Relaxed point defects in In4Te3 (Pnnm)

Each is one defect in a periodic cell, named by the atoms that it adds and removes. Nearby atoms may have rearranged, and its site needn't be the most stable one. Unless it was free, the lattice is the bulk crystal's, which may come from another functional.

One interstitial Te atom (In48Te37, charge -1, atomic moments summing to 0.6 μB), relaxed in r2SCAN+rVV10:
85
Lattice="-12.8379 0 0 0 0 -13.3631 0 -15.7131 0" pbc="T T T"
In -1.522 -6.808 -13.028
Te -1.103 -10.198 -11.318
In -5.424 -8.093 -11.261
In -4.992 -14.583 -11.18
Te -1.806 -14.497 -11.165
In -8.234 -12.632 -11.164
Te -10.867 -11.6 -11.151
In -8.338 -7.296 -11.175
Te -11.067 -6.348 -11.158
In -4.476 -3.289 -11.159
Te -10.875 -1.335 -11.166
In -7.707 -1.183 -11.191
In -6.07 -10.82 -11.1
In -6.851 -4.864 -11.143
Te -1.776 -4.198 -11.12
Te -2.713 -8.166 -10.428
In -10.827 -15.312 -8.911
Te -8.072 -14.418 -8.866
In -12.284 -12.967 -8.859
Te -4.546 -12.208 -8.937
In -11.425 -9.092 -8.938
Te -8.347 -9.111 -8.926
In -10.87 -4.512 -8.883
Te -8.223 -3.5 -8.874
Te -4.602 -1.384 -8.912
In -1.833 -0.527 -8.91
In -1.826 -11.505 -8.815
Te -4.749 -6.311 -8.83
In -0.331 -2.868 -8.818
In -0.869 -6.52 -8.703
Te -1.792 -9.345 -6.821
In -4.553 -8.347 -6.837
In -5.02 -14.568 -6.694
Te -1.837 -14.497 -6.651
In -8.263 -12.417 -6.734
Te -10.933 -11.419 -6.706
In -5.977 -10.761 -6.726
In -8.195 -7.324 -6.692
Te -10.955 -6.427 -6.669
In -6.733 -4.95 -6.726
In -4.518 -3.224 -6.659
Te -1.843 -4.232 -6.628
Te -10.934 -1.293 -6.64
In -7.768 -1.217 -6.6
In -10.963 -15.124 -4.488
Te -8.179 -14.278 -4.504
In -12.486 -12.78 -4.497
Te -4.554 -12.111 -4.48
In -1.903 -11.077 -4.512
Te -8.284 -9.118 -4.481
In -11.434 -9.008 -4.478
Te -4.493 -6.681 -4.506
In -1.365 -6.749 -4.488
In -10.887 -4.548 -4.455
Te -8.228 -3.616 -4.458
In -1.815 -0.606 -4.462
In -0.374 -2.978 -4.367
Te -4.613 -1.355 -4.441
In -5 -14.552 -2.261
Te -1.807 -14.482 -2.28
In -8.323 -12.422 -2.267
In -6.061 -10.746 -2.26
In -8.294 -7.305 -2.267
In -4.474 -3.286 -2.28
Te -10.908 -1.268 -2.321
In -7.746 -1.208 -2.318
Te -10.986 -11.427 -2.244
Te -1.755 -9.331 -2.202
In -4.533 -8.413 -2.248
Te -11.07 -6.437 -2.233
In -6.701 -5.012 -2.216
Te -1.84 -4.377 -2.219
In -1.948 -11.568 -0.352
Te -4.632 -6.47 -0.168
Te -8.113 -14.398 -0.114
In -12.349 -12.954 -0.076
Te -8.315 -9.12 -0.068
In -10.893 -4.508 -0.067
Te -8.225 -3.546 -0.083
Te -4.591 -1.4 -0.051
In -10.87 -15.296 -0.044
Te -4.659 -12.184 -0.037
In -11.449 -9.02 -0.034
In -0.387 -2.942 -0.037
In -1.81 -0.551 -0.048

In in place of one Te atom (In49Te35, charge +1), relaxed in r2SCAN+rVV10:
84
Lattice="-12.8379 0 0 0 0 -13.3631 0 -15.7131 0" pbc="T T T"
Te -8.269 -14.212 -13.353
In -0.227 -2.989 -13.339
In -10.428 -4.098 -13.157
In -5.083 -14.641 -11.22
Te -1.947 -14.513 -11.166
In -4.577 -8.469 -11.189
In -8.343 -7.265 -11.152
In -4.42 -3.315 -11.151
In -8.095 -1.336 -11.237
In -8.464 -12.351 -11.12
Te -11.112 -11.36 -11.135
In -6.134 -10.78 -11.115
Te -1.822 -9.348 -11.137
Te -11.035 -6.291 -11.138
Te -1.789 -4.368 -11.138
Te -11.087 -1.144 -11.123
In -6.546 -5.157 -10.763
Te -8.236 -14.349 -8.998
In -11.038 -15.099 -8.865
In -12.553 -12.766 -8.915
Te -4.679 -12.231 -8.94
In -2.036 -11.201 -8.908
Te -8.318 -9.049 -8.908
In -11.463 -8.917 -8.919
In -1.349 -6.713 -8.947
Te -4.565 -6.65 -8.941
In -10.877 -4.479 -8.893
Te -8.193 -3.513 -8.906
In -0.38 -2.91 -8.908
Te -4.681 -1.462 -8.922
In -1.903 -0.568 -8.934
In -5.063 -14.607 -6.687
Te -1.913 -14.512 -6.688
In -8.43 -12.487 -6.708
Te -11.054 -11.398 -6.696
In -6.135 -10.857 -6.72
Te -1.875 -9.332 -6.691
In -4.664 -8.48 -6.67
In -8.295 -7.26 -6.687
Te -1.791 -4.335 -6.694
In -4.441 -3.327 -6.707
Te -10.969 -1.212 -6.68
Te -11.029 -6.311 -6.649
In -6.751 -4.929 -6.597
In -7.803 -1.119 -6.641
In -12.53 -12.781 -4.48
In -2.028 -11.224 -4.479
Te -8.318 -9.052 -4.465
Te -4.507 -6.651 -4.469
In -0.321 -2.887 -4.493
Te -4.632 -1.48 -4.465
In -11.034 -15.136 -4.449
Te -8.246 -14.299 -4.399
Te -4.698 -12.202 -4.449
In -11.461 -8.926 -4.424
In -1.256 -6.748 -4.436
In -10.824 -4.456 -4.397
Te -8.138 -3.499 -4.361
In -1.876 -0.569 -4.45
In -6.484 -5.154 -2.433
In -4.302 -3.394 -2.301
In -5.077 -14.588 -2.244
Te -1.953 -14.507 -2.214
In -8.447 -12.345 -2.218
Te -11.104 -11.363 -2.237
In -6.143 -10.736 -2.246
Te -1.81 -9.373 -2.244
In -4.55 -8.452 -2.224
In -8.34 -7.238 -2.231
Te -1.658 -4.354 -2.242
Te -10.96 -1.211 -2.215
In -7.842 -1.098 -2.165
Te -10.99 -6.174 -2.09
In -11.036 -15.091 -0.028
In -12.566 -12.771 -0.011
Te -4.715 -12.178 -0.016
In -2.052 -11.209 -0.001
Te -8.309 -9.033 -0.014
In -11.476 -8.915 -0.025
Te -4.479 -6.652 -0.013
In -1.309 -6.749 -0.005
In -7.431 -3.576 -0.036
Te -4.617 -1.561 -0.049
In -1.805 -0.648 -0.016

In in place of one Te atom (In49Te35, charge +3), relaxed in r2SCAN+rVV10:
84
Lattice="-12.8379 0 0 0 0 -13.3631 0 -15.7131 0" pbc="T T T"
In -12.395 -12.8 -13.361
In -12.674 -8.13 -13.356
Te -4.674 -6.749 -13.341
Te -10.881 -11.3 -11.267
In -6.612 -4.808 -11.295
In -8.308 -12.481 -11.18
Te -1.79 -9.434 -11.187
Te -10.997 -6.344 -11.161
Te -1.691 -4.268 -11.152
In -4.31 -3.238 -11.153
In -4.997 -14.655 -11.128
Te -1.842 -14.503 -11.115
In -6.017 -10.88 -11.119
In -4.551 -8.524 -11.072
Te -10.9 -1.25 -11.138
In -7.735 -1.13 -11.117
In -8.209 -7.015 -10.732
In -10.892 -15.125 -8.965
In -1.353 -6.753 -8.951
Te -8.148 -14.255 -8.907
In -12.433 -12.787 -8.914
Te -4.592 -12.206 -8.903
In -1.924 -11.217 -8.881
Te -8.306 -9.102 -8.896
In -11.485 -8.97 -8.943
Te -4.515 -6.662 -8.927
In -10.81 -4.523 -8.874
Te -8.107 -3.65 -8.915
Te -4.568 -1.508 -8.869
In -1.829 -0.56 -8.904
In -0.201 -2.823 -8.727
In -5.027 -14.634 -6.683
Te -1.833 -14.47 -6.669
In -8.356 -12.355 -6.695
Te -11.008 -11.356 -6.717
In -6.031 -10.775 -6.675
Te -1.761 -9.313 -6.689
In -4.53 -8.428 -6.671
Te -11.022 -6.438 -6.691
In -6.682 -5.05 -6.682
Te -1.718 -4.405 -6.692
In -4.378 -3.433 -6.687
In -7.731 -1.256 -6.681
Te -10.933 -1.206 -6.702
In -8.263 -7.348 -6.595
In -12.515 -12.851 -4.621
In -0.214 -2.832 -4.618
Te -8.156 -14.265 -4.504
Te -4.591 -12.189 -4.465
In -1.928 -11.183 -4.476
In -11.46 -8.999 -4.461
In -10.818 -4.531 -4.514
Te -4.614 -1.527 -4.486
In -1.874 -0.59 -4.459
In -10.915 -15.126 -4.449
Te -8.306 -9.138 -4.381
Te -4.524 -6.676 -4.404
In -1.347 -6.748 -4.401
Te -8.138 -3.653 -4.448
In -4.999 -14.645 -2.263
Te -1.841 -14.495 -2.269
In -6.045 -10.888 -2.254
In -4.575 -8.531 -2.256
Te -10.912 -1.225 -2.266
In -7.74 -1.137 -2.311
In -8.359 -12.467 -2.236
Te -10.989 -11.396 -2.205
Te -1.8 -9.425 -2.173
Te -11.054 -6.337 -2.249
In -6.745 -5.053 -2.203
Te -1.748 -4.235 -2.235
In -4.459 -3.366 -2.238
In -8.341 -7.438 -2.066
In -10.016 -9.319 -0.203
Te -8.149 -3.507 -0.05
In -10.932 -15.171 -0.008
Te -8.15 -14.344 -0.03
Te -4.625 -12.292 -0.011
In -1.973 -11.385 -0.002
In -1.872 -6.168 -0.036
In -10.804 -4.465 -0.029
In -0.206 -2.769 -0.009
Te -4.591 -1.447 -0.029
In -1.838 -0.52 -0.023

In in place of one Te atom (In49Te35, charge -1), relaxed in r2SCAN+rVV10:
84
Lattice="-12.8379 0 0 0 0 -13.3631 0 -15.7131 0" pbc="T T T"
Te -4.628 -1.49 -13.351
In -12.047 -8.446 -13.346
In -8.321 -7.555 -11.441
In -8.374 -12.385 -11.181
Te -1.812 -9.348 -11.164
Te -10.95 -1.201 -11.16
In -7.782 -1.219 -11.168
In -5.044 -14.613 -11.128
Te -1.877 -14.507 -11.14
Te -11.005 -11.315 -11.145
In -6.062 -10.808 -11.113
In -4.592 -8.435 -11.136
Te -10.992 -6.315 -11.117
In -6.847 -5.128 -11.111
Te -1.801 -4.289 -11.141
In -4.552 -3.413 -11.119
In -12.434 -12.763 -8.951
In -10.964 -15.128 -8.932
Te -8.193 -14.288 -8.924
Te -4.604 -12.15 -8.916
In -1.937 -11.205 -8.916
Te -8.253 -9.041 -8.89
In -11.349 -8.945 -8.889
Te -4.507 -6.652 -8.915
In -1.316 -6.742 -8.943
In -10.867 -4.453 -8.884
Te -8.204 -3.533 -8.908
In -0.345 -2.866 -8.87
Te -4.637 -1.472 -8.888
In -1.896 -0.55 -8.903
In -5.074 -14.606 -6.667
Te -1.892 -14.474 -6.678
In -8.379 -12.399 -6.718
Te -11.039 -11.394 -6.685
In -6.14 -10.714 -6.689
Te -1.756 -9.334 -6.691
In -4.52 -8.45 -6.692
In -8.264 -7.272 -6.688
Te -11.033 -6.347 -6.68
In -6.754 -4.94 -6.703
Te -1.784 -4.339 -6.693
In -4.445 -3.333 -6.662
Te -10.982 -1.199 -6.698
In -7.795 -1.124 -6.719
In -10.962 -15.117 -4.464
Te -8.204 -14.249 -4.489
Te -4.618 -12.151 -4.465
In -1.945 -11.205 -4.458
Te -8.259 -9.07 -4.516
In -11.365 -8.939 -4.478
Te -4.496 -6.661 -4.452
In -10.852 -4.483 -4.46
Te -8.203 -3.504 -4.488
In -0.333 -2.893 -4.493
In -1.869 -0.564 -4.461
In -12.431 -12.749 -4.407
In -1.32 -6.74 -4.414
Te -4.608 -1.484 -4.434
In -6.859 -5.107 -2.338
In -5.044 -14.614 -2.237
Te -1.875 -14.502 -2.228
In -8.358 -12.4 -2.211
Te -10.978 -11.304 -2.188
In -6.065 -10.799 -2.247
Te -1.799 -9.355 -2.204
In -4.572 -8.443 -2.235
Te -10.959 -6.348 -2.243
Te -1.808 -4.295 -2.236
In -4.555 -3.419 -2.204
Te -10.946 -1.193 -2.237
In -7.777 -1.199 -2.211
In -8.252 -7.563 -1.978
In -10.964 -15.109 -0.013
Te -8.172 -14.276 -0.014
In -12.403 -12.718 -0.004
Te -4.624 -12.216 -0.01
In -1.971 -11.271 -0.002
In -8.351 -9.711 -0.036
Te -4.556 -6.642 -0.001
In -1.562 -6.474 -0.004
In -10.84 -4.478 -0.014
Te -8.173 -3.564 -0.02
In -0.315 -2.878 -0.006
In -1.887 -0.581 -0.008

In in place of one Te atom (In49Te35, charge -3), relaxed in r2SCAN+rVV10:
84
Lattice="-12.8379 0 0 0 0 -13.3631 0 -15.7131 0" pbc="T T T"
In -12.457 -12.977 -13.361
In -0.3 -2.891 -13.361
Te -4.588 -1.485 -13.346
In -8.458 -12.621 -11.478
In -5.097 -14.501 -11.245
In -8.268 -7.288 -11.161
In -7.939 -1.14 -11.174
Te -1.872 -14.483 -11.148
Te -11.056 -11.354 -11.133
In -6.322 -10.737 -11.091
Te -1.818 -9.32 -11.141
In -4.617 -8.486 -11.149
Te -11.032 -6.361 -11.144
In -6.73 -4.959 -11.109
Te -1.77 -4.325 -11.143
In -4.436 -3.332 -11.121
Te -11.055 -1.21 -11.131
In -11.484 -8.995 -8.964
In -10.959 -15.126 -8.921
Te -8.212 -14.248 -8.919
In -12.483 -12.775 -8.948
Te -4.647 -12.139 -8.941
In -1.976 -11.184 -8.917
Te -8.337 -9.052 -8.915
In -1.381 -6.749 -8.911
Te -4.541 -6.637 -8.904
In -10.844 -4.495 -8.919
Te -8.179 -3.543 -8.905
In -0.315 -2.897 -8.922
Te -4.63 -1.432 -8.921
In -1.864 -0.574 -8.935
In -5.005 -14.485 -6.702
Te -1.861 -14.511 -6.69
In -8.406 -12.413 -6.697
Te -11.056 -11.37 -6.682
In -6.109 -10.781 -6.697
Te -1.829 -9.323 -6.679
In -4.604 -8.424 -6.678
In -8.268 -7.237 -6.7
Te -11.041 -6.381 -6.712
In -6.693 -4.935 -6.704
Te -1.776 -4.31 -6.686
In -4.423 -3.277 -6.675
Te -10.946 -1.199 -6.69
In -7.731 -0.999 -6.673
In -10.967 -15.122 -4.46
Te -8.226 -14.233 -4.472
In -2.005 -11.205 -4.452
Te -8.331 -9.045 -4.487
In -10.849 -4.524 -4.485
Te -8.187 -3.558 -4.472
In -12.506 -12.785 -4.445
Te -4.675 -12.152 -4.444
In -11.472 -9.003 -4.414
In -1.384 -6.733 -4.45
Te -4.535 -6.646 -4.442
In -0.29 -2.876 -4.42
Te -4.657 -1.422 -4.427
In -1.883 -0.58 -4.449
In -6.369 -10.742 -2.27
In -6.707 -4.978 -2.282
Te -11.065 -1.232 -2.275
In -5.087 -14.503 -2.163
Te -1.864 -14.494 -2.217
Te -11.087 -11.355 -2.245
Te -1.821 -9.331 -2.245
In -4.626 -8.51 -2.207
In -8.272 -7.288 -2.233
Te -11.031 -6.37 -2.229
Te -1.773 -4.309 -2.234
In -4.438 -3.316 -2.228
In -7.932 -1.165 -2.205
In -8.511 -12.642 -1.883
In -10.461 -15.069 -0.033
In -7.588 -14.622 -0.019
Te -4.676 -12.064 -0.007
In -1.942 -11.286 -0.009
Te -8.367 -9.083 -0.02
In -11.57 -9.048 -0.008
In -1.402 -6.763 -0.005
Te -4.521 -6.636 -0.004
In -10.838 -4.509 -0.011
Te -8.171 -3.572 -0.009
In -1.82 -0.566 0

In in place of one Te atom (In49Te35, charge +2, atomic moments summing to 0.6 μB), relaxed in r2SCAN+rVV10:
84
Lattice="-12.8379 0 0 0 0 -13.3631 0 -15.7131 0" pbc="T T T"
In -2.048 -11.228 -13.355
In -10.558 -4.223 -13.257
In -5.076 -14.623 -11.203
In -4.574 -8.474 -11.182
In -8.327 -7.264 -11.163
Te -1.757 -4.368 -11.162
Te -1.943 -14.507 -11.141
In -8.459 -12.356 -11.13
Te -11.109 -11.369 -11.128
In -6.132 -10.783 -11.116
Te -1.821 -9.356 -11.133
Te -11.027 -6.302 -11.148
In -4.39 -3.318 -11.15
Te -11.033 -1.184 -11.135
In -8.005 -1.204 -11.095
In -6.556 -5.127 -10.81
Te -8.244 -14.353 -8.995
Te -4.589 -6.628 -8.954
In -11.054 -15.123 -8.882
In -12.56 -12.776 -8.909
Te -4.68 -12.218 -8.927
In -2.036 -11.19 -8.887
Te -8.304 -9.041 -8.912
In -11.425 -8.934 -8.932
In -1.353 -6.753 -8.948
In -10.867 -4.483 -8.894
Te -8.182 -3.508 -8.912
In -0.367 -2.92 -8.913
Te -4.673 -1.487 -8.912
In -1.901 -0.587 -8.923
In -5.04 -14.608 -6.689
Te -1.902 -14.525 -6.683
In -8.434 -12.47 -6.695
Te -11.066 -11.396 -6.693
In -6.129 -10.851 -6.712
Te -1.916 -9.306 -6.676
In -4.707 -8.437 -6.663
In -8.299 -7.255 -6.683
Te -11.036 -6.324 -6.658
Te -1.776 -4.357 -6.697
In -4.422 -3.35 -6.694
Te -10.968 -1.226 -6.683
In -6.754 -4.922 -6.618
In -7.803 -1.096 -6.648
In -12.544 -12.792 -4.481
Te -4.711 -12.209 -4.45
In -2.04 -11.223 -4.481
Te -8.313 -9.048 -4.456
In -1.231 -6.783 -4.463
In -0.322 -2.907 -4.504
Te -4.635 -1.492 -4.46
In -11.044 -15.152 -4.449
Te -8.256 -14.3 -4.4
In -11.442 -8.958 -4.426
Te -4.494 -6.624 -4.422
In -10.82 -4.466 -4.412
Te -8.137 -3.495 -4.367
In -1.873 -0.586 -4.448
In -6.497 -5.135 -2.459
In -4.316 -3.35 -2.253
In -5.066 -14.589 -2.246
Te -1.949 -14.499 -2.226
In -8.458 -12.338 -2.213
Te -11.117 -11.366 -2.238
In -6.145 -10.742 -2.243
Te -1.811 -9.391 -2.239
In -4.545 -8.462 -2.205
In -8.318 -7.256 -2.211
Te -1.685 -4.371 -2.244
Te -10.922 -1.231 -2.211
In -7.809 -1.047 -2.243
Te -10.991 -6.23 -2.129
In -11.012 -15.107 -0.021
Te -8.256 -14.212 0.001
In -12.555 -12.787 -0.004
Te -4.715 -12.196 -0.016
Te -8.309 -9.051 -0.007
In -11.478 -8.934 -0.013
In -1.325 -6.781 -0.013
Te -4.483 -6.655 -0.002
In -7.54 -3.361 -0.026
In -0.294 -2.948 -0.018
Te -4.607 -1.516 -0.018
In -1.81 -0.588 -0.007

In in place of one Te atom (In49Te35, charge -2, atomic moments summing to 0.6 μB), relaxed in r2SCAN+rVV10:
84
Lattice="-12.8379 0 0 0 0 -13.3631 0 -15.7131 0" pbc="T T T"
In -7.403 -14.655 -13.357
In -12.495 -12.861 -13.358
Te -4.582 -1.496 -13.352
Te -4.643 -12.073 -13.349
In -8.5 -12.688 -11.446
In -5.019 -14.51 -11.166
Te -1.847 -14.488 -11.162
In -8.264 -7.296 -11.158
In -7.981 -1.159 -11.155
Te -11.041 -1.115 -11.208
Te -11.058 -11.332 -11.114
In -6.346 -10.76 -11.13
Te -1.832 -9.302 -11.107
In -4.637 -8.498 -11.129
Te -11.027 -6.372 -11.137
In -6.699 -4.986 -11.135
Te -1.762 -4.335 -11.145
In -4.42 -3.34 -11.133
In -12.497 -12.776 -8.952
In -10.966 -15.121 -8.922
Te -8.207 -14.263 -8.908
Te -4.685 -12.149 -8.938
In -2.008 -11.213 -8.913
Te -8.331 -9.053 -8.906
In -11.486 -8.982 -8.944
In -1.374 -6.737 -8.896
Te -4.541 -6.638 -8.898
In -10.824 -4.476 -8.937
Te -8.157 -3.53 -8.941
In -0.302 -2.881 -8.931
Te -4.628 -1.442 -8.931
In -1.865 -0.567 -8.931
In -5.029 -14.506 -6.701
Te -1.884 -14.505 -6.688
In -8.433 -12.411 -6.697
Te -11.081 -11.379 -6.684
In -6.151 -10.762 -6.691
Te -1.836 -9.356 -6.676
In -4.594 -8.441 -6.687
In -8.284 -7.231 -6.698
Te -11.038 -6.325 -6.694
In -6.67 -4.948 -6.692
Te -1.756 -4.286 -6.687
In -4.41 -3.27 -6.672
Te -10.955 -1.219 -6.708
In -7.744 -1.063 -6.688
In -10.984 -15.133 -4.485
Te -8.224 -14.281 -4.503
Te -8.33 -9.044 -4.49
In -1.392 -6.735 -4.467
In -10.824 -4.478 -4.457
In -12.513 -12.787 -4.439
Te -4.71 -12.163 -4.436
In -2.03 -11.231 -4.443
In -11.465 -8.99 -4.448
Te -4.557 -6.668 -4.446
Te -8.158 -3.531 -4.442
In -0.293 -2.869 -4.429
Te -4.648 -1.427 -4.416
In -1.877 -0.568 -4.449
Te -11.068 -11.344 -2.267
Te -1.852 -9.315 -2.262
In -5.024 -14.512 -2.228
Te -1.856 -14.492 -2.207
In -6.362 -10.814 -2.169
In -4.664 -8.535 -2.228
In -8.277 -7.285 -2.24
Te -11.034 -6.368 -2.24
In -6.691 -4.988 -2.245
Te -1.76 -4.325 -2.243
In -4.418 -3.332 -2.226
In -7.976 -1.161 -2.207
Te -11.067 -1.147 -2.22
In -8.554 -12.759 -1.944
In -10.458 -14.866 -0.065
In -1.955 -11.188 -0.001
Te -8.373 -9.086 -0.024
In -11.559 -9.033 -0.012
In -1.418 -6.764 -0.005
Te -4.548 -6.677 -0.013
In -10.836 -4.528 -0.01
Te -8.172 -3.577 -0.005
In -0.289 -2.906 -0.003
In -1.82 -0.587 -0.004

Te in place of one In atom (In47Te37, charge +1), relaxed in r2SCAN+rVV10:
84
Lattice="-12.8379 0 0 0 0 -13.3631 0 -15.7131 0" pbc="T T T"
Te -8.373 -14.086 -13.36
In -10.841 -4.54 -13.358
In -11.352 -8.979 -13.295
Te -8.22 -9.039 -13.334
In -1.298 -6.756 -13.337
Te -4.472 -6.645 -13.318
Te -8.196 -3.554 -13.333
In -0.337 -2.977 -13.323
Te -4.728 -1.594 -13.276
In -1.986 -0.748 -13.197
Te -11.074 -11.413 -11.194
In -5.992 -10.821 -11.162
In -7.876 -1.079 -11.163
Te -11.1 -1.022 -11.192
In -5.08 -14.644 -11.075
Te -1.942 -14.504 -11.136
Te -1.678 -9.447 -11.141
In -4.477 -8.486 -11.14
In -8.261 -7.276 -11.105
Te -11.029 -6.363 -11.108
In -6.755 -4.959 -11.059
Te -1.784 -4.37 -11.093
In -4.444 -3.407 -11.05
In -8.414 -12.237 -11.047
In -11.369 -9.045 -9.052
In -12.424 -12.734 -8.959
In -10.958 -15.078 -8.851
Te -8.187 -14.213 -8.91
Te -4.638 -12.219 -8.885
In -1.976 -11.291 -8.869
Te -8.232 -9.075 -8.903
In -1.32 -6.777 -8.892
Te -4.49 -6.706 -8.908
In -10.837 -4.434 -8.937
Te -8.185 -3.468 -8.889
In -0.343 -2.871 -8.929
Te -4.623 -1.491 -8.861
In -1.875 -0.538 -8.885
In -8.364 -12.362 -6.674
Te -11.001 -11.313 -6.731
Te -1.785 -9.361 -6.701
In -4.544 -8.46 -6.671
In -8.296 -7.278 -6.698
Te -11.042 -6.32 -6.725
In -6.764 -4.951 -6.673
Te -1.747 -4.335 -6.704
In -4.428 -3.397 -6.667
Te -10.947 -1.183 -6.662
In -7.769 -1.086 -6.658
In -5.043 -14.624 -6.646
Te -1.873 -14.504 -6.621
In -6.046 -10.793 -6.625
In -12.455 -12.716 -4.595
In -11.528 -8.852 -4.594
In -10.975 -15.079 -4.461
In -1.964 -11.181 -4.457
Te -8.324 -9.054 -4.462
Te -4.53 -6.656 -4.451
In -1.394 -6.692 -4.482
In -10.808 -4.528 -4.459
In -1.867 -0.667 -4.486
Te -8.218 -14.209 -4.429
Te -4.589 -12.226 -4.424
Te -8.17 -3.507 -4.421
In -0.292 -2.951 -4.436
Te -4.629 -1.547 -4.431
Te -10.838 -11.072 -2.307
In -5.442 -14.71 -2.199
In -8.283 -12.277 -2.243
In -5.926 -10.782 -2.213
Te -1.726 -9.302 -2.244
In -4.516 -8.389 -2.193
In -8.272 -7.289 -2.223
Te -11.032 -6.384 -2.228
In -6.751 -4.965 -2.216
Te -1.762 -4.359 -2.225
In -4.427 -3.4 -2.188
Te -11.092 -1.107 -2.198
Te -2.325 -14.814 -2.13
In -7.953 -1.176 -2.145
Te -0.014 -12.996 -1.312
In -11.06 -14.954 -0.023
Te -4.576 -12.288 -0.019
In -1.991 -11.144 -0.05

Te in place of one In atom (In47Te37, charge +3), relaxed in r2SCAN+rVV10:
84
Lattice="-12.8379 0 0 0 0 -13.3631 0 -15.7131 0" pbc="T T T"
Te -8.198 -14.14 -13.357
In -2.259 -10.969 -13.355
Te -4.49 -6.635 -13.351
In -10.828 -4.516 -13.358
In -0.333 -2.969 -13.353
Te -4.63 -1.508 -13.352
In -1.878 -0.654 -13.336
Te -1.87 -14.459 -11.196
Te -11.175 -11.386 -11.167
In -5.06 -14.639 -11.105
In -8.433 -12.289 -11.104
In -6.096 -10.723 -11.111
Te -1.73 -9.352 -11.092
In -4.541 -8.412 -11.132
In -8.276 -7.276 -11.127
Te -11.037 -6.37 -11.116
In -6.746 -4.95 -11.135
Te -1.764 -4.354 -11.106
In -4.426 -3.367 -11.116
Te -11.009 -1.179 -11.111
In -7.779 -1.169 -11.107
In -10.947 -15.095 -8.876
Te -8.211 -14.2 -8.935
Te -4.688 -12.204 -8.926
In -2.041 -11.243 -8.875
Te -8.293 -9.092 -8.916
In -11.458 -8.953 -8.879
Te -4.558 -6.664 -8.884
In -1.452 -6.725 -8.893
In -10.826 -4.487 -8.919
Te -8.168 -3.537 -8.894
In -0.317 -2.903 -8.917
Te -4.568 -1.458 -8.907
In -1.804 -0.537 -8.913
In -12.57 -12.834 -8.809
In -5.094 -14.626 -6.681
Te -1.897 -14.471 -6.671
In -8.41 -12.35 -6.685
Te -11.082 -11.362 -6.663
In -6.09 -10.782 -6.676
Te -1.787 -9.366 -6.677
In -4.55 -8.468 -6.669
In -8.272 -7.315 -6.668
Te -11.043 -6.395 -6.698
In -6.718 -4.981 -6.691
Te -1.75 -4.328 -6.703
In -4.426 -3.334 -6.678
Te -10.937 -1.206 -6.692
In -7.798 -1.119 -6.685
In -10.945 -15.105 -4.5
Te -8.205 -14.214 -4.451
In -12.58 -12.853 -4.543
In -2.044 -11.249 -4.477
In -11.548 -8.879 -4.531
Te -4.534 -6.654 -4.462
In -1.427 -6.694 -4.464
In -10.818 -4.506 -4.464
Te -8.163 -3.539 -4.477
In -0.308 -2.924 -4.47
In -1.816 -0.571 -4.465
Te -4.687 -12.217 -4.429
Te -8.35 -9.109 -4.437
Te -4.589 -1.464 -4.437
In -8.396 -12.324 -2.253
Te -1.732 -9.366 -2.262
Te -1.761 -4.335 -2.261
Te -11.01 -1.198 -2.278
In -7.771 -1.175 -2.282
In -5.007 -14.641 -2.248
Te -1.818 -14.504 -2.154
Te -11.144 -11.441 -2.161
In -6.088 -10.712 -2.247
In -4.53 -8.403 -2.216
In -8.277 -7.282 -2.236
Te -11.032 -6.36 -2.239
In -6.742 -4.958 -2.245
In -4.428 -3.364 -2.229
In -10.738 -15.32 -0.019
Te -12.527 -12.86 -0.025
Te -4.725 -12.235 -0.002
Te -8.301 -9.055 0.001
In -11.449 -8.845 -0.015
In -1.348 -6.69 -0.011
Te -8.179 -3.536 -0.003

Te in place of one In atom (In47Te37, charge -1), relaxed in r2SCAN+rVV10:
84
Lattice="-12.8379 0 0 0 0 -13.3631 0 -15.7131 0" pbc="T T T"
Te -4.608 -12.174 -13.36
Te -4.548 -6.695 -13.354
Te -4.611 -1.503 -13.356
Te -11.548 -8.709 -13.349
In -5.046 -14.585 -11.153
In -6.701 -4.981 -11.163
Te -10.93 -1.226 -11.156
Te -1.895 -14.497 -11.131
In -8.41 -12.453 -11.105
In -6.122 -10.813 -11.104
Te -1.825 -9.376 -11.109
In -4.575 -8.49 -11.132
In -8.366 -7.223 -11.101
Te -11.072 -6.213 -11.05
Te -1.724 -4.307 -11.124
In -4.39 -3.375 -11.132
In -7.759 -1.131 -11.132
Te -11.047 -11.521 -11.035
In -11.495 -8.959 -9.045
In -10.986 -15.191 -8.898
Te -8.211 -14.306 -8.875
In -12.502 -12.862 -8.882
Te -4.682 -12.181 -8.908
In -1.986 -11.268 -8.897
Te -8.328 -9.054 -8.918
Te -4.549 -6.683 -8.912
In -1.367 -6.727 -8.91
In -10.769 -4.389 -8.9
Te -8.079 -3.51 -8.91
Te -4.613 -1.506 -8.9
In -1.873 -0.563 -8.904
In -0.261 -2.836 -8.836
In -5.083 -14.63 -6.67
Te -1.93 -14.489 -6.682
In -8.434 -12.391 -6.681
Te -11.08 -11.373 -6.692
In -6.136 -10.76 -6.666
Te -1.803 -9.382 -6.677
In -4.553 -8.463 -6.675
In -8.316 -7.259 -6.689
Te -11.034 -6.295 -6.694
In -6.711 -4.976 -6.681
Te -1.746 -4.335 -6.689
In -4.404 -3.374 -6.671
Te -10.897 -1.287 -6.703
In -7.722 -1.128 -6.708
In -10.978 -15.19 -4.5
Te -8.199 -14.279 -4.481
In -12.47 -12.846 -4.5
Te -4.656 -12.18 -4.453
Te -8.34 -9.06 -4.469
In -1.356 -6.732 -4.458
Te -8.124 -3.481 -4.481
In -0.259 -2.865 -4.491
In -1.854 -0.577 -4.466
In -1.96 -11.252 -4.445
Te -4.542 -6.668 -4.446
In -10.785 -4.454 -4.447
Te -4.607 -1.511 -4.438
In -11.5 -8.968 -4.323
Te -11.05 -11.525 -2.329
Te -1.854 -9.351 -2.252
In -8.354 -7.234 -2.275
Te -11.071 -6.257 -2.285
In -6.747 -4.946 -2.258
In -5.023 -14.589 -2.204
Te -1.881 -14.504 -2.229
In -8.399 -12.44 -2.243
In -6.098 -10.829 -2.241
In -4.612 -8.472 -2.232
Te -1.737 -4.322 -2.232
In -4.405 -3.383 -2.216
Te -10.925 -1.222 -2.238
In -7.759 -1.115 -2.239
In -10.984 -15.129 -0.013
Te -8.193 -14.274 -0.009
In -12.421 -12.734 -0.011
In -1.926 -11.195 -0.007
Te -8.768 -9.017 -0.005
In -1.356 -6.663 -0.005
In -10.824 -4.461 0
Te -8.15 -3.534 -0.002
In -0.294 -2.86 0.001
In -1.865 -0.56 0
